Relaxed crystal structures

LuCu2Ge2 (I4/mmm), relaxed in r2SCAN:
{"group": "I4/mmm", "cell": {"a": 3.961, "c": 10.309}, "sites": [["Lu", "2a", 0, 0, 0], ["Cu", "4d", 0, 0.5, 0.25], ["Ge", "4e", 0, 0, 0.3828]]}

YBe2Ge2 (I4/mmm), relaxed in r2SCAN:
{"group": "I4/mmm", "cell": {"a": 3.902, "c": 10.33}, "sites": [["Y", "2a", 0, 0, 0], ["Be", "4d", 0, 0.5, 0.25], ["Ge", "4e", 0, 0, 0.3737]]}
